Relaxed structures from a DFT study of Mn at the coincidence interface of Cu(111) with Ti-terminated TiN(111)

They can include metastable forms and reference structures, such as a clean host or a free molecule. Learned potentials proposed many of the starting structures, and made any amorphous part.

A periodic cell (Cu83MnN27Ti36, net moment 3.8 μB), relaxed in r2SCAN with the first 30 atoms held:
147
Lattice="7.5849 4.3791 0 -7.5849 4.3791 0 0 0 24.2582" pbc="T T T"
N 0.834 1.48 19.421
N -1.695 2.94 19.379
N 3.362 2.94 19.379
N -4.223 4.399 19.422
N 0.834 4.399 19.422
N 5.89 4.399 19.422
N -1.695 5.859 19.421
N 3.362 5.859 19.421
N 0.834 7.319 19.379
Ti -2.522 1.507 20.564
Ti 2.535 1.507 20.564
Ti -0.041 2.94 20.564
Ti 5.016 2.94 20.564
Ti -2.522 4.372 20.564
Ti 2.535 4.372 20.564
Ti 0.006 5.886 20.564
Ti 2.488 7.319 20.564
Ti 0.006 8.751 20.564
Cu -0.501 0.865 22.843
Cu -4.088 2.943 22.843
Cu -1.695 2.94 22.771
Cu 0.969 2.943 22.843
Cu 3.362 2.94 22.771
Cu -5.552 5.01 22.843
Cu -0.495 5.01 22.843
Cu 4.561 5.01 22.843
Cu -3.029 5.244 22.843
Cu 2.027 5.244 22.843
Cu -1.56 7.322 22.843
Cu 0.834 7.319 22.771
Cu -2.932 2.187 0.648
Cu -0.418 2.239 0.649
Cu 2.124 2.186 0.649
Cu -1.721 4.39 0.649
Cu -2.946 6.618 0.65
Cu -0.404 6.566 0.649
Cu -6.777 4.39 0.651
Cu -4.219 4.399 0.653
Cu 0.838 4.399 0.653
Cu 3.336 4.391 0.651
Cu 5.894 4.398 0.653
Cu 2.111 6.618 0.65
Cu -1.682 1.478 2.709
Cu 0.84 1.478 2.704
Cu -5.482 3.673 2.712
Cu -2.956 3.663 2.71
Cu -0.425 3.673 2.71
Cu 2.102 3.663 2.712
Cu 4.631 3.672 2.712
Cu -4.211 5.858 2.712
Cu -1.687 5.855 2.703
Cu 0.847 5.858 2.712
Cu 3.371 5.857 2.704
Cu -0.427 8.041 2.712
Cu -0.42 0.745 4.768
Cu -4.214 2.939 4.769
Cu -1.684 2.939 4.761
Cu 0.845 2.938 4.768
Cu 3.373 2.939 4.773
Cu -5.479 5.132 4.767
Cu -2.949 5.127 4.767
Cu -0.416 5.129 4.767
Cu 2.114 5.129 4.768
Cu 4.639 5.127 4.767
Cu -1.685 7.311 4.768
Cu 0.845 7.318 4.771
Cu -2.945 2.212 6.817
Cu -0.416 2.204 6.816
Cu 2.109 2.217 6.834
Cu -6.734 4.399 6.832
Cu -4.217 4.404 6.825
Cu -1.674 4.399 6.816
Cu 0.861 4.403 6.825
Cu 3.388 4.399 6.835
Cu 5.906 4.385 6.825
Cu -2.947 6.579 6.835
Cu -0.416 6.587 6.831
Cu 2.115 6.586 6.832
Cu -1.699 1.467 8.859
Cu 0.845 1.483 8.892
Cu -5.469 3.644 8.895
Cu 4.654 3.629 8.9
Cu -2.939 3.694 8.86
Cu -0.39 3.652 8.858
Cu 2.144 3.694 8.901
Cu -1.674 5.848 8.892
Cu -4.24 5.868 8.9
Cu 0.835 5.869 8.894
Cu 3.391 5.863 8.893
Cu -0.392 8.057 8.896
Cu -0.455 0.821 10.958
Cu -4.115 2.948 10.965
Mn -1.675 2.938 10.99
Cu 0.986 2.937 10.972
Cu -5.531 5.026 10.964
Cu -0.438 5.046 10.957
Cu 4.587 5.01 10.965
Cu -3 5.246 10.966
Cu 2.074 5.241 10.966
Cu -1.553 7.305 10.972
Cu 3.381 2.939 11.06
Cu 0.853 7.317 11.067
Ti -2.522 1.505 13.271
Ti 2.537 1.507 13.263
Ti -0.037 2.935 13.273
Ti 5.017 2.936 13.264
Ti -2.519 4.369 13.271
Ti 2.537 4.366 13.264
Ti 0.006 5.884 13.264
Ti 2.492 7.314 13.264
Ti 0.009 8.748 13.264
N -0.846 1.468 14.427
N -3.39 2.937 14.428
N 1.671 2.937 14.426
N -5.902 4.405 14.42
N -0.845 4.406 14.427
N 4.209 4.403 14.424
N 1.682 5.847 14.421
N -3.375 5.85 14.424
N -0.861 7.316 14.423
Ti 0.836 1.478 15.644
Ti 3.363 2.938 15.649
Ti -4.222 4.399 15.643
Ti 0.836 4.398 15.643
Ti 5.891 4.397 15.643
Ti -1.694 5.858 15.644
Ti 3.362 5.856 15.644
Ti 0.835 7.317 15.647
Ti -1.693 2.938 15.654
N -0.009 0.019 16.914
N -2.537 1.478 16.916
N 2.52 1.479 16.916
N -5.065 2.938 16.914
N -0.008 2.938 16.916
N 5.048 2.938 16.916
N -2.537 4.399 16.916
N 2.519 4.398 16.916
N -0.008 5.858 16.914
Ti -0.85 1.475 18.186
Ti -3.385 2.939 18.186
Ti 1.671 2.939 18.186
Ti -5.906 4.402 18.186
Ti -0.849 4.403 18.186
Ti 4.207 4.403 18.186
Ti -3.378 5.854 18.186
Ti 1.678 5.854 18.186
Ti -0.857 7.318 18.186

A periodic cell (Cu83MnN27Ti36, net moment 3.3 μB), relaxed in r2SCAN with the first 30 atoms held:
147
Lattice="7.5849 4.3791 0 -7.5849 4.3791 0 0 0 24.2582" pbc="T T T"
N 0.834 1.48 19.421
N -1.695 2.94 19.379
N 3.362 2.94 19.379
N -4.223 4.399 19.422
N 0.834 4.399 19.422
N 5.89 4.399 19.422
N -1.695 5.859 19.421
N 3.362 5.859 19.421
N 0.834 7.319 19.379
Ti -2.522 1.507 20.564
Ti 2.535 1.507 20.564
Ti -0.041 2.94 20.564
Ti 5.016 2.94 20.564
Ti -2.522 4.372 20.564
Ti 2.535 4.372 20.564
Ti 0.006 5.886 20.564
Ti 2.488 7.319 20.564
Ti 0.006 8.751 20.564
Cu -0.501 0.865 22.843
Cu -4.088 2.943 22.843
Cu -1.695 2.94 22.771
Cu 0.969 2.943 22.843
Cu 3.362 2.94 22.771
Cu -5.552 5.01 22.843
Cu -0.495 5.01 22.843
Cu 4.561 5.01 22.843
Cu -3.029 5.244 22.843
Cu 2.027 5.244 22.843
Cu -1.56 7.322 22.843
Cu 0.834 7.319 22.771
Cu 2.119 2.187 0.65
Cu -2.938 2.187 0.65
Cu -0.423 2.239 0.65
Cu -6.782 4.391 0.65
Cu -4.224 4.399 0.656
Cu -1.726 4.391 0.65
Cu 0.833 4.399 0.654
Cu 3.331 4.391 0.651
Cu 5.889 4.399 0.655
Cu -2.951 6.619 0.65
Cu -0.41 6.566 0.651
Cu 2.105 6.619 0.651
Cu -1.69 1.479 2.712
Cu 0.832 1.477 2.706
Cu -5.492 3.673 2.714
Cu -2.965 3.663 2.715
Cu -0.435 3.673 2.712
Cu 2.093 3.664 2.712
Cu 4.622 3.673 2.713
Cu -4.221 5.859 2.712
Cu -1.698 5.857 2.707
Cu 0.837 5.857 2.712
Cu 3.36 5.858 2.707
Cu -0.437 8.043 2.714
Cu -0.432 0.748 4.771
Cu -4.228 2.939 4.776
Cu -1.697 2.941 4.769
Cu 0.83 2.938 4.768
Cu 3.36 2.94 4.771
Cu -5.488 5.129 4.772
Cu -2.965 5.129 4.77
Cu -0.433 5.13 4.77
Cu 2.097 5.128 4.769
Cu 4.628 5.132 4.769
Cu -1.699 7.317 4.774
Cu 0.83 7.315 4.769
Cu -2.96 2.218 6.832
Cu -0.435 2.206 6.824
Cu 2.093 2.214 6.827
Cu -6.747 4.39 6.823
Cu -4.228 4.4 6.846
Cu -1.699 4.404 6.822
Cu 0.832 4.4 6.829
Cu 3.373 4.405 6.822
Cu 5.892 4.401 6.84
Cu -2.968 6.587 6.833
Cu -0.436 6.59 6.835
Cu 2.091 6.58 6.834
Cu -1.721 1.494 8.9
Cu 0.825 1.461 8.871
Cu -5.485 3.628 8.899
Cu 4.634 3.646 8.895
Cu -2.942 3.694 8.901
Cu -0.439 3.65 8.872
Cu 2.125 3.701 8.874
Cu -4.265 5.872 8.905
Cu -1.71 5.861 8.889
Cu 0.797 5.858 8.906
Cu 3.367 5.864 8.885
Cu -0.413 8.061 8.896
Cu -0.513 0.827 10.966
Cu -4.092 2.937 10.969
Mn 0.94 2.938 10.963
Cu -5.546 4.992 10.968
Cu -0.529 5.046 10.966
Cu 4.558 5.029 10.966
Cu -3.033 5.234 10.973
Cu 2.058 5.266 10.966
Cu -1.582 7.314 10.966
Cu -1.697 2.937 11.069
Cu 3.387 2.945 11.052
Cu 0.822 7.313 11.062
Ti -2.517 1.504 13.262
Ti 2.53 1.514 13.261
Ti -0.038 2.934 13.308
Ti 5.021 2.935 13.26
Ti -7.568 4.372 13.261
Ti -2.515 4.37 13.263
Ti 2.531 4.362 13.262
Ti 0.016 5.88 13.259
Ti 2.495 7.314 13.26
N -0.847 1.459 14.429
N -3.387 2.937 14.42
N 1.672 2.937 14.447
N -5.898 4.406 14.418
N -0.846 4.414 14.429
N 4.213 4.404 14.417
N -3.372 5.849 14.418
N 1.687 5.847 14.42
N -0.857 7.316 14.416
Ti 0.837 1.472 15.649
Ti 3.369 2.938 15.65
Ti -4.219 4.398 15.637
Ti 0.837 4.403 15.648
Ti 5.894 4.397 15.64
Ti -1.691 5.858 15.641
Ti 3.366 5.856 15.638
Ti 0.839 7.317 15.644
Ti -1.693 2.938 15.652
N -0.008 0.017 16.916
N -2.535 1.478 16.914
N 2.523 1.478 16.915
N -5.063 2.938 16.913
N -0.008 2.938 16.918
N 5.049 2.938 16.915
N -2.536 4.399 16.915
N 2.522 4.398 16.915
N -0.007 5.86 16.916
Ti -0.85 1.474 18.187
Ti -3.385 2.939 18.184
Ti 1.672 2.939 18.186
Ti -5.905 4.402 18.186
Ti -0.849 4.403 18.187
Ti 4.207 4.403 18.186
Ti -3.378 5.853 18.186
Ti 1.679 5.854 18.186
Ti -0.856 7.318 18.184

A periodic cell (Cu83MnN27Ti36, net moment 3.9 μB), relaxed in r2SCAN with the first 30 atoms held:
147
Lattice="7.5849 4.3791 0 -7.5849 4.3791 0 0 0 24.2582" pbc="T T T"
N 0.834 1.48 19.421
N -1.695 2.94 19.379
N 3.362 2.94 19.379
N -4.223 4.399 19.422
N 0.834 4.399 19.422
N 5.89 4.399 19.422
N -1.695 5.859 19.421
N 3.362 5.859 19.421
N 0.834 7.319 19.379
Ti -2.522 1.507 20.564
Ti 2.535 1.507 20.564
Ti -0.041 2.94 20.564
Ti 5.016 2.94 20.564
Ti -2.522 4.372 20.564
Ti 2.535 4.372 20.564
Ti 0.006 5.886 20.564
Ti 2.488 7.319 20.564
Ti 0.006 8.751 20.564
Cu -0.501 0.865 22.843
Cu -4.088 2.943 22.843
Cu -1.695 2.94 22.771
Cu 0.969 2.943 22.843
Cu 3.362 2.94 22.771
Cu -5.552 5.01 22.843
Cu -0.495 5.01 22.843
Cu 4.561 5.01 22.843
Cu -3.029 5.244 22.843
Cu 2.027 5.244 22.843
Cu -1.56 7.322 22.843
Cu 0.834 7.319 22.771
Cu 2.123 2.187 0.65
Cu -2.934 2.187 0.651
Cu -0.42 2.24 0.65
Cu -6.779 4.39 0.651
Cu -4.221 4.4 0.654
Cu -1.722 4.391 0.652
Cu 0.836 4.398 0.654
Cu 3.335 4.391 0.652
Cu 5.894 4.4 0.654
Cu -2.948 6.619 0.651
Cu -0.406 6.566 0.651
Cu 2.109 6.618 0.651
Cu -1.686 1.48 2.713
Cu 0.838 1.478 2.703
Cu -5.486 3.672 2.713
Cu -2.962 3.665 2.712
Cu -0.429 3.673 2.713
Cu 2.099 3.663 2.713
Cu 4.632 3.675 2.712
Cu -4.213 5.859 2.713
Cu -1.69 5.857 2.709
Cu 0.843 5.854 2.712
Cu 3.366 5.857 2.71
Cu -0.429 8.042 2.714
Cu -0.423 0.749 4.767
Cu -4.221 2.939 4.777
Cu -1.696 2.944 4.765
Cu 0.84 2.938 4.767
Cu 3.377 2.944 4.765
Cu -5.48 5.129 4.766
Cu -2.955 5.13 4.776
Cu -0.423 5.126 4.775
Cu 2.106 5.123 4.776
Cu 4.637 5.132 4.776
Cu -1.685 7.318 4.777
Cu 0.841 7.309 4.765
Cu -2.958 2.219 6.836
Cu -0.436 2.214 6.814
Cu 2.12 2.22 6.813
Cu -6.737 4.383 6.813
Cu -4.22 4.403 6.846
Cu -1.687 4.401 6.834
Cu 0.845 4.39 6.846
Cu 3.385 4.402 6.836
Cu 5.908 4.403 6.846
Cu -2.944 6.589 6.835
Cu -0.421 6.584 6.835
Cu 2.104 6.576 6.836
Cu -1.734 1.489 8.908
Mn 0.846 1.478 8.91
Cu -5.458 3.618 8.907
Cu 4.646 3.64 8.906
Cu -2.929 3.689 8.906
Cu -0.428 3.662 8.904
Cu 2.142 3.708 8.908
Cu -4.211 5.869 8.905
Cu -1.682 5.858 8.9
Cu 0.818 5.865 8.906
Cu 3.374 5.858 8.899
Cu -0.411 8.043 8.905
Cu -0.503 0.851 10.999
Cu -4.07 2.926 10.982
Cu 0.979 2.965 11.002
Cu -5.511 4.997 10.997
Cu -0.478 5.027 10.975
Cu 4.564 5.01 10.978
Cu -2.995 5.235 10.977
Cu 2.054 5.255 10.979
Cu -1.563 7.31 10.98
Cu -1.671 2.941 11.064
Cu 3.372 2.926 11.064
Cu 0.838 7.326 11.064
Ti -2.52 1.507 13.265
Ti 2.535 1.511 13.27
Ti -0.042 2.932 13.27
Ti 5.017 2.937 13.265
Ti -2.52 4.366 13.265
Ti 2.538 4.367 13.265
Ti 0.01 5.885 13.265
Ti 2.489 7.314 13.265
Ti 0.014 8.745 13.27
N -0.846 1.466 14.427
N -3.39 2.937 14.423
N 1.666 2.938 14.427
N -5.9 4.407 14.426
N -0.846 4.406 14.422
N 4.212 4.406 14.422
N -3.373 5.847 14.423
N 1.683 5.846 14.423
N -0.861 7.316 14.423
Ti 0.835 1.478 15.645
Ti -1.694 2.938 15.649
Ti 3.364 2.939 15.649
Ti -4.221 4.398 15.642
Ti 0.835 4.398 15.642
Ti 5.892 4.397 15.642
Ti -1.693 5.857 15.642
Ti 3.364 5.857 15.642
Ti 0.836 7.317 15.649
N -0.009 0.018 16.916
N -2.537 1.478 16.915
N 2.521 1.479 16.916
N -5.065 2.938 16.915
N -0.009 2.939 16.916
N 5.048 2.938 16.915
N -2.537 4.398 16.915
N 2.52 4.398 16.915
N -0.008 5.858 16.915
Ti -0.85 1.475 18.186
Ti -3.385 2.939 18.186
Ti 1.671 2.939 18.186
Ti -5.906 4.402 18.186
Ti -0.85 4.403 18.186
Ti 4.207 4.403 18.186
Ti -3.378 5.854 18.186
Ti 1.678 5.854 18.186
Ti -0.857 7.318 18.186

A periodic cell (Cu83MnN27Ti36, net moment 4.2 μB), relaxed in r2SCAN with the first 30 atoms held:
147
Lattice="7.5849 4.3791 0 -7.5849 4.3791 0 0 0 24.2582" pbc="T T T"
N 0.834 1.48 19.421
N -1.695 2.94 19.379
N 3.362 2.94 19.379
N -4.223 4.399 19.422
N 0.834 4.399 19.422
N 5.89 4.399 19.422
N -1.695 5.859 19.421
N 3.362 5.859 19.421
N 0.834 7.319 19.379
Ti -2.522 1.507 20.564
Ti 2.535 1.507 20.564
Ti -0.041 2.94 20.564
Ti 5.016 2.94 20.564
Ti -2.522 4.372 20.564
Ti 2.535 4.372 20.564
Ti 0.006 5.886 20.564
Ti 2.488 7.319 20.564
Ti 0.006 8.751 20.564
Cu -0.501 0.865 22.843
Cu -4.088 2.943 22.843
Cu -1.695 2.94 22.771
Cu 0.969 2.943 22.843
Cu 3.362 2.94 22.771
Cu -5.552 5.01 22.843
Cu -0.495 5.01 22.843
Cu 4.561 5.01 22.843
Cu -3.029 5.244 22.843
Cu 2.027 5.244 22.843
Cu -1.56 7.322 22.843
Cu 0.834 7.319 22.771
Cu -2.935 2.184 0.649
Cu 2.12 2.184 0.649
Cu -0.408 6.562 0.649
Cu -0.421 2.236 0.65
Cu -6.781 4.387 0.651
Cu -4.222 4.396 0.655
Cu -1.724 4.388 0.65
Cu 0.835 4.396 0.654
Cu 3.333 4.388 0.651
Cu 5.891 4.396 0.655
Cu -2.95 6.615 0.651
Cu 2.107 6.615 0.651
Cu -1.689 1.473 2.712
Cu 0.833 1.471 2.705
Cu -5.49 3.667 2.715
Cu -2.963 3.659 2.713
Cu -0.433 3.667 2.71
Cu 2.094 3.659 2.713
Cu 4.624 3.667 2.715
Cu -4.221 5.855 2.712
Cu -1.696 5.851 2.705
Cu 0.84 5.852 2.712
Cu 3.366 5.854 2.705
Cu -0.435 8.033 2.711
Cu -0.429 0.731 4.764
Cu -4.221 2.932 4.776
Cu -1.694 2.931 4.766
Cu 0.833 2.929 4.767
Cu 3.36 2.934 4.775
Cu -5.488 5.122 4.775
Cu -2.966 5.124 4.766
Cu -0.429 5.12 4.766
Cu 2.107 5.124 4.764
Cu 4.631 5.123 4.774
Cu -1.697 7.305 4.774
Cu 0.835 7.306 4.773
Cu -2.955 2.208 6.837
Cu -0.431 2.178 6.813
Cu 2.09 2.208 6.837
Cu -6.746 4.379 6.832
Cu -4.227 4.394 6.842
Cu -1.7 4.394 6.815
Cu 0.85 4.397 6.819
Cu 3.376 4.393 6.834
Cu 5.893 4.379 6.839
Cu -2.967 6.576 6.834
Cu -0.432 6.575 6.835
Cu 2.103 6.577 6.833
Cu 0.852 1.437 8.897
Cu -1.74 1.451 8.9
Cu -5.479 3.626 8.907
Mn -0.415 3.624 8.919
Cu 4.635 3.627 8.906
Cu -2.962 3.676 8.905
Cu 2.146 3.674 8.907
Cu 3.358 5.843 8.898
Cu -4.25 5.856 8.905
Cu -1.706 5.863 8.897
Cu 0.813 5.877 8.903
Cu -0.409 8.056 8.904
Cu -0.488 0.861 10.968
Cu -4.103 2.908 10.976
Cu 0.987 2.905 11.001
Cu -5.54 4.995 10.983
Cu -0.517 5.036 11.005
Cu 4.556 5.009 10.98
Cu -3.019 5.22 10.97
Cu 2.021 5.217 10.969
Cu -1.57 7.316 10.976
Cu -1.709 2.929 11.088
Cu 3.377 2.924 11.068
Cu 0.831 7.307 11.069
Ti -2.521 1.503 13.27
Ti 2.537 1.508 13.268
Ti -0.041 2.939 13.267
Ti 5.019 2.935 13.265
Ti -2.517 4.37 13.265
Ti 2.54 4.367 13.264
Ti 0.013 5.888 13.278
Ti 2.49 7.316 13.265
Ti 0.012 8.749 13.262
N -0.845 1.468 14.423
N -3.389 2.938 14.424
N 1.668 2.939 14.426
N -5.901 4.408 14.422
N -0.845 4.408 14.426
N 4.212 4.406 14.424
N -3.373 5.848 14.424
N 1.687 5.848 14.426
N -0.86 7.319 14.425
Ti 0.835 1.479 15.642
Ti -1.692 2.94 15.649
Ti 3.365 2.939 15.649
Ti -4.221 4.399 15.642
Ti 0.836 4.398 15.644
Ti 5.893 4.398 15.643
Ti -1.692 5.858 15.644
Ti 3.364 5.857 15.643
Ti 0.837 7.32 15.65
N -0.008 0.02 16.915
N -2.536 1.479 16.915
N 2.521 1.479 16.915
N -5.064 2.939 16.915
N -0.008 2.939 16.916
N 5.048 2.939 16.916
N -2.537 4.399 16.916
N 2.52 4.398 16.916
N -0.007 5.859 16.916
Ti -0.85 1.475 18.186
Ti -3.385 2.939 18.186
Ti 1.672 2.939 18.186
Ti -5.906 4.403 18.186
Ti -0.85 4.403 18.186
Ti 4.207 4.403 18.186
Ti -3.378 5.854 18.187
Ti 1.679 5.854 18.187
Ti -0.857 7.318 18.186

A periodic cell (Cu84MnN27Ti36, net moment 3.7 μB), relaxed in r2SCAN with the first 30 atoms held:
148
Lattice="7.5849 4.3791 0 -7.5849 4.3791 0 0 0 24.2582" pbc="T T T"
N 0.834 1.48 19.421
N -1.695 2.94 19.379
N 3.362 2.94 19.379
N -4.223 4.399 19.422
N 0.834 4.399 19.422
N 5.89 4.399 19.422
N -1.695 5.859 19.421
N 3.362 5.859 19.421
N 0.834 7.319 19.379
Ti -2.522 1.507 20.564
Ti 2.535 1.507 20.564
Ti -0.041 2.94 20.564
Ti 5.016 2.94 20.564
Ti -2.522 4.372 20.564
Ti 2.535 4.372 20.564
Ti 0.006 5.886 20.564
Ti 2.488 7.319 20.564
Ti 0.006 8.751 20.564
Cu -0.501 0.865 22.843
Cu -4.088 2.943 22.843
Cu -1.695 2.94 22.771
Cu 0.969 2.943 22.843
Cu 3.362 2.94 22.771
Cu -5.552 5.01 22.843
Cu -0.495 5.01 22.843
Cu 4.561 5.01 22.843
Cu -3.029 5.244 22.843
Cu 2.027 5.244 22.843
Cu -1.56 7.322 22.843
Cu 0.834 7.319 22.771
Cu -2.931 2.182 0.637
Cu -0.414 2.236 0.636
Cu 2.128 2.182 0.637
Cu -6.776 4.386 0.636
Cu -4.217 4.395 0.643
Cu -1.721 4.385 0.639
Cu 0.84 4.394 0.639
Cu 3.338 4.387 0.638
Cu 5.896 4.395 0.641
Cu -2.943 6.616 0.638
Cu -0.403 6.56 0.637
Cu 2.112 6.615 0.638
Cu -1.679 1.473 2.685
Cu 0.848 1.47 2.679
Cu -5.48 3.667 2.69
Cu -2.955 3.655 2.693
Cu -0.422 3.664 2.687
Cu 2.107 3.657 2.687
Cu 4.636 3.666 2.689
Cu -1.685 5.846 2.685
Cu 0.847 5.846 2.686
Cu -4.204 5.851 2.691
Cu 3.371 5.852 2.683
Cu -0.424 8.034 2.685
Cu -0.411 0.74 4.723
Cu -4.215 2.929 4.748
Cu -1.682 2.931 4.732
Cu 0.856 2.929 4.729
Cu 3.382 2.931 4.735
Cu -5.463 5.12 4.738
Cu -2.943 5.113 4.749
Cu -0.416 5.108 4.738
Cu 2.111 5.118 4.738
Cu 4.641 5.122 4.731
Cu -1.677 7.302 4.733
Cu 0.847 7.297 4.725
Cu -6.721 4.358 6.748
Cu -2.937 2.211 6.78
Cu -0.4 2.213 6.758
Cu 2.128 2.206 6.785
Cu -4.201 4.386 6.823
Cu -1.667 4.38 6.806
Cu 0.858 4.382 6.804
Cu 3.374 4.395 6.778
Cu 5.915 4.388 6.762
Cu -0.406 6.55 6.777
Cu -2.943 6.574 6.784
Cu 2.111 6.569 6.803
Cu 0.839 1.387 8.736
Cu -1.63 1.499 8.77
Cu 4.617 3.682 8.786
Cu -1.703 5.868 8.823
Cu 3.431 5.872 8.819
Cu -0.407 7.975 8.771
Cu -5.445 3.596 8.878
Cu -2.884 3.705 8.879
Cu -0.371 3.665 8.905
Cu 2.106 3.671 8.886
Cu 0.87 5.816 8.893
Cu -4.263 5.867 8.874
Cu -0.395 0.507 10.801
Cu 4.842 5.284 10.82
Cu -1.885 7.386 10.837
Mn 1.388 2.154 10.977
Cu -1.129 2.725 11.048
Cu 3.324 3.563 11.04
Cu 0.385 6.938 11.024
Cu 0.843 4.437 11.091
Cu -1.382 5.059 11.08
Cu 2.554 5.976 11.082
Cu -3.408 3.273 11.162
Cu -5.593 4.238 11.171
Cu -3.642 5.666 11.176
Ti 0.018 0.014 13.244
Ti -2.542 1.504 13.251
Ti 2.516 1.485 13.322
Ti -5.07 2.933 13.309
Ti 0.01 2.949 13.291
Ti 5.027 2.921 13.255
Ti -2.531 4.394 13.313
Ti 2.501 4.394 13.285
Ti -0.005 5.844 13.279
N -0.849 1.473 14.41
N 4.207 4.402 14.411
N 1.67 5.855 14.449
N -0.856 7.318 14.408
N -3.379 2.933 14.452
N 1.678 2.945 14.467
N -5.913 4.396 14.453
N -0.846 4.397 14.452
N -3.374 5.86 14.454
Ti 5.892 4.399 15.627
Ti 0.829 1.474 15.658
Ti -1.692 2.931 15.657
Ti 3.372 2.943 15.662
Ti -4.222 4.399 15.664
Ti 0.833 4.401 15.668
Ti -1.694 5.863 15.654
Ti 3.367 5.856 15.653
Ti 0.827 7.321 15.657
N -0.014 0.018 16.92
N -2.535 1.475 16.918
N 2.519 1.482 16.926
N -5.068 2.936 16.924
N -0.011 2.938 16.927
N 5.051 2.943 16.92
N -2.534 4.398 16.925
N 2.521 4.399 16.926
N -0.009 5.861 16.927
Ti -0.851 1.473 18.189
Ti -3.385 2.938 18.19
Ti 1.671 2.938 18.192
Ti -5.907 4.403 18.192
Ti -0.85 4.403 18.193
Ti 4.208 4.404 18.188
Ti -3.378 5.854 18.193
Ti 1.679 5.855 18.193
Ti -0.858 7.319 18.188

A periodic cell (Cu84MnN27Ti36, net moment 3.7 μB), relaxed in r2SCAN with the first 30 atoms held:
148
Lattice="7.5849 4.3791 0 -7.5849 4.3791 0 0 0 24.2582" pbc="T T T"
N 0.834 1.48 19.421
N -1.695 2.94 19.379
N 3.362 2.94 19.379
N -4.223 4.399 19.422
N 0.834 4.399 19.422
N 5.89 4.399 19.422
N -1.695 5.859 19.421
N 3.362 5.859 19.421
N 0.834 7.319 19.379
Ti -2.522 1.507 20.564
Ti 2.535 1.507 20.564
Ti -0.041 2.94 20.564
Ti 5.016 2.94 20.564
Ti -2.522 4.372 20.564
Ti 2.535 4.372 20.564
Ti 0.006 5.886 20.564
Ti 2.488 7.319 20.564
Ti 0.006 8.751 20.564
Cu -0.501 0.865 22.843
Cu -4.088 2.943 22.843
Cu -1.695 2.94 22.771
Cu 0.969 2.943 22.843
Cu 3.362 2.94 22.771
Cu -5.552 5.01 22.843
Cu -0.495 5.01 22.843
Cu 4.561 5.01 22.843
Cu -3.029 5.244 22.843
Cu 2.027 5.244 22.843
Cu -1.56 7.322 22.843
Cu 0.834 7.319 22.771
Cu -2.94 2.187 0.636
Cu -0.426 2.242 0.636
Cu 2.117 2.186 0.637
Cu -6.788 4.391 0.637
Cu -4.227 4.4 0.64
Cu -1.729 4.392 0.639
Cu 0.831 4.4 0.642
Cu 3.327 4.391 0.637
Cu 5.886 4.4 0.642
Cu -2.954 6.62 0.639
Cu -0.412 6.566 0.639
Cu 2.102 6.62 0.636
Cu -1.699 1.483 2.686
Cu 0.823 1.48 2.679
Cu -5.501 3.674 2.686
Cu -2.973 3.668 2.687
Cu -0.44 3.677 2.688
Cu 2.087 3.661 2.688
Cu 4.617 3.674 2.692
Cu -4.225 5.858 2.689
Cu -1.702 5.859 2.687
Cu 0.83 5.859 2.689
Cu 3.353 5.858 2.678
Cu -0.446 8.044 2.689
Cu -0.448 0.755 4.731
Cu -4.238 2.941 4.726
Cu 0.823 2.938 4.734
Cu 3.354 2.933 4.737
Cu -1.707 2.951 4.729
Cu -5.503 5.129 4.729
Cu -2.967 5.133 4.743
Cu -0.441 5.132 4.746
Cu 2.086 5.123 4.729
Cu 4.614 5.131 4.732
Cu -1.708 7.318 4.749
Cu 0.812 7.322 4.732
Cu 2.07 6.58 6.749
Cu -2.967 2.227 6.764
Cu -0.447 2.223 6.773
Cu 2.085 2.205 6.784
Cu -6.779 4.411 6.774
Cu -4.241 4.414 6.773
Cu -1.706 4.409 6.804
Cu 0.817 4.389 6.794
Cu 3.357 4.384 6.769
Cu 5.884 4.404 6.792
Cu -2.973 6.589 6.815
Cu -0.446 6.592 6.809
Cu 3.35 5.853 8.734
Cu -1.706 1.506 8.814
Cu 0.801 1.515 8.838
Cu -5.517 3.645 8.755
Cu -3.025 3.715 8.825
Cu 2.1 3.661 8.822
Cu 4.673 3.688 8.847
Cu 0.805 5.801 8.844
Cu -0.486 3.639 8.874
Cu -4.281 5.898 8.892
Cu -1.718 5.861 8.873
Cu -0.389 8.049 8.879
Cu -4.436 2.846 10.8
Cu 2.289 5.025 10.839
Cu 4.621 5.376 10.829
Cu -0.562 1.707 11.037
Cu 1.671 2.611 11.045
Cu -2.127 3.377 11.042
Mn -6.248 4.605 10.953
Cu 3.918 3.103 11.065
Cu 6.319 3.81 11.126
Cu 0.065 4.331 11.112
Cu -3.881 5.107 11.14
Cu 0.67 6.742 11.068
Cu -1.681 5.888 11.254
Ti -2.504 1.484 13.245
Ti -5.084 2.962 13.244
Ti 0.004 0.013 13.302
Ti 2.515 1.479 13.297
Ti -0.004 2.93 13.284
Ti 5.056 2.927 13.313
Ti -2.526 4.406 13.307
Ti 2.521 4.37 13.251
Ti -0.011 5.855 13.312
N -0.849 1.477 14.441
N -3.383 2.932 14.409
N 1.679 2.941 14.442
N 4.209 4.407 14.415
N 1.69 5.852 14.414
N -5.901 4.395 14.46
N -0.848 4.392 14.454
N -3.379 5.857 14.458
N -0.845 7.314 14.46
Ti 3.367 5.858 15.63
Ti 0.836 1.481 15.659
Ti -1.695 2.932 15.656
Ti 3.364 2.944 15.66
Ti -4.219 4.393 15.656
Ti 0.844 4.395 15.653
Ti 5.893 4.403 15.655
Ti -1.69 5.857 15.673
Ti 0.844 7.312 15.664
N -0.007 0.018 16.924
N -2.538 1.479 16.919
N 2.523 1.479 16.924
N -5.061 2.935 16.921
N -0.008 2.939 16.924
N 5.048 2.94 16.927
N -2.537 4.394 16.927
N 2.523 4.402 16.92
N -0.003 5.857 16.928
Ti -0.85 1.475 18.191
Ti -3.386 2.937 18.189
Ti 1.672 2.939 18.191
Ti -5.905 4.402 18.19
Ti -0.849 4.402 18.191
Ti 4.207 4.404 18.187
Ti -3.378 5.854 18.193
Ti 1.681 5.853 18.19
Ti -0.856 7.319 18.194
